Relaxed surfaces of NaIn2PSe2 (I-4m2)

Miller indices refer to the conventional cell with roughly a = 4.2 Å, c = 19.3 Å. A slab's termination, or an adsorbate's site, needn't be the most stable one. Unless it was free, the lattice is the bulk crystal's, which may come from another functional.

A (001) slab (8 In, 4 Na, 4 P and 8 Se atoms), relaxed in r2SCAN+rVV10:
24
Lattice="5.8971 0 0 0 5.8971 0 0 0 34.4981" pbc="T T F"
Na 0 0 8.054
Se 4.228 1.669 9.308
Se 1.669 4.228 9.308
In 2.949 0 10.866
In 0 2.949 10.866
P 1.455 1.455 12.332
P 4.442 4.442 12.332
In 0 0 13.825
In 2.949 2.949 13.763
Se 4.409 1.488 15.351
Se 1.488 4.409 15.351
Na 2.949 0 17.249
Na 0 2.949 17.249
Se 1.461 1.461 19.147
Se 4.436 4.436 19.147
In 0 0 20.735
In 2.949 2.949 20.673
P 4.404 1.494 22.166
P 1.494 4.404 22.166
In 2.949 0 23.632
In 0 2.949 23.632
Se 1.279 1.279 25.19
Se 4.618 4.618 25.19
Na 2.949 2.949 26.444

A (001) slab (4 In, 2 Na, 2 P and 4 Se atoms), relaxed in r2SCAN+rVV10 with the first 6 atoms held:
12
Lattice="4.1699 0 0 0 4.1699 0 0 0 32.5977" pbc="T T F"
In 2.085 2.085 11.891
Se 0 2.085 13.448
Na 0 0 15.349
Se 2.085 0 17.249
In 2.085 2.085 18.806
P 0 2.085 20.268
Se 0 2.085 7.405
In 0 0 8.943
P 2.085 0 10.447
In 0 0 21.716
Se 2.085 0 23.318
Na 2.085 2.085 25.133

A (116) slab (10 In, 5 Na, 5 P and 10 Se atoms), relaxed in r2SCAN+rVV10:
30
Lattice="5.8971 0 0 0 13.2307 0 0 0 23.9391" pbc="T T F"
Se 1.136 7.025 7.179
P 1.599 2.787 7.434
Na 0.006 9.55 7.442
Se 1.655 11.919 7.642
In 0.309 4.865 8.008
In 0.343 0.817 8.224
Na 2.758 7.443 9.442
In 2.877 2.804 9.665
Se 4.229 5.011 9.662
Se 4.414 9.742 9.83
P 4.379 0.738 9.897
In 2.935 11.855 9.91
Se 1.488 2.958 11.896
In 5.88 0.853 11.971
Na 5.807 5.346 11.97
Se 1.488 7.733 12.043
In 5.88 9.838 11.968
P 1.427 11.961 11.97
P 4.379 9.953 14.042
In 2.935 12.067 14.029
Se 4.414 0.949 14.109
Se 4.229 5.68 14.277
In 2.877 7.887 14.274
Na 2.758 3.248 14.497
In 0.343 9.874 15.715
In 0.309 5.826 15.931
Se 1.655 12.003 16.297
Na 0.006 1.141 16.497
P 1.599 7.904 16.505
Se 1.136 3.666 16.76

A (118) slab (24 In, 12 Na, 12 P and 24 Se atoms), relaxed in r2SCAN+rVV10 with the first 26 atoms held:
72
Lattice="11.7942 0 0 2.9485 15.3593 0 0 0 26.1528" pbc="T T F"
Na 2.949 10.831 11.188
Na 8.846 10.831 11.188
Se 4.423 13.18 11.702
Se 10.32 13.18 11.702
In 2.949 15.31 11.954
In 8.846 15.31 11.954
P 1.474 2.019 12.132
P 7.371 2.019 12.132
In 5.897 4.088 12.31
In 11.794 4.088 12.31
Se 1.474 6.218 12.562
Se 7.371 6.218 12.562
Na 5.897 8.567 13.076
Na 11.794 8.567 13.076
Se 7.371 10.916 13.591
Se 13.268 10.916 13.591
In 5.897 13.046 13.843
In 11.794 13.046 13.843
P 7.371 15.115 14.021
P 13.268 15.115 14.021
In 2.949 1.824 14.199
In 8.846 1.824 14.199
Se 4.423 3.953 14.45
Se 10.32 3.953 14.45
Na 2.949 6.303 14.965
Na 8.846 6.303 14.965
Na 10.713 1.648 7.439
Se 7.665 2.368 7.83
Se 1.621 2.506 7.842
P 7.598 6.567 8.141
P 1.719 6.663 8.173
In 6.383 4.464 8.621
In 12.26 4.629 8.706
Se 7.328 10.785 8.761
Se 13.177 10.853 8.796
In 6.371 8.545 9.085
In 12.248 8.603 9.127
Na 11.634 13.083 9.242
Na 5.976 13.123 9.35
Se 10.38 0.014 9.749
Se 4.623 0.114 9.69
In 2.992 2.065 10.052
In 8.853 2.081 10.113
P 4.442 4.197 10.217
P 10.32 4.208 10.247
In 2.986 6.302 10.39
In 8.836 6.288 10.375
Se 10.242 8.431 10.733
Se 4.374 8.453 10.716
Se 4.342 8.703 15.421
Se 10.274 8.682 15.436
In 2.939 10.848 15.778
In 8.884 10.831 15.763
P 4.423 12.928 15.906
P 10.339 12.934 15.936
In 2.962 15.06 16.038
In 8.882 15.062 16.1
Se 1.534 1.773 16.404
Se 7.578 1.642 16.463
Na 5.948 3.952 16.815
Na 11.678 4.115 16.889
In 6.355 8.53 17.019
In 12.263 8.596 17.075
Se 1.415 6.349 17.396
Se 7.3 6.289 17.357
In 6.361 12.506 17.449
In 12.281 12.673 17.53
P 7.614 10.472 17.978
P 13.497 10.572 18.014
Se 7.516 14.628 18.316
Se 13.562 14.771 18.317
Na 1.867 0.133 18.714

A (100) slab (10 In, 5 Na, 5 P and 10 Se atoms), relaxed in r2SCAN+rVV10:
30
Lattice="4.1699 0 0 0 19.6781 0 0 0 23.1597" pbc="T T F"
Se 0 2.166 6.982
Se 0 7.661 7.175
P 0 14.706 7.212
Na 2.085 9.445 7.502
In 2.085 3.444 7.812
In 2.085 15.891 7.911
Na 0 0.136 9.25
Se 2.085 11.76 9.334
In 0 6.621 9.413
In 0 13.336 9.392
Se 2.085 17.894 9.536
P 2.085 5.08 9.634
Se 0 1.853 11.58
In 2.085 3.466 11.58
Se 0 8.065 11.58
Na 2.085 9.992 11.58
P 0 14.746 11.58
In 2.085 16.253 11.58
P 2.085 5.08 13.525
Se 2.085 17.894 13.624
In 0 6.621 13.747
Se 2.085 11.76 13.826
In 0 13.336 13.768
Na 0 0.136 13.91
In 2.085 15.891 15.249
In 2.085 3.444 15.348
Na 2.085 9.445 15.657
P 0 14.706 15.948
Se 0 7.661 15.984
Se 0 2.166 16.177
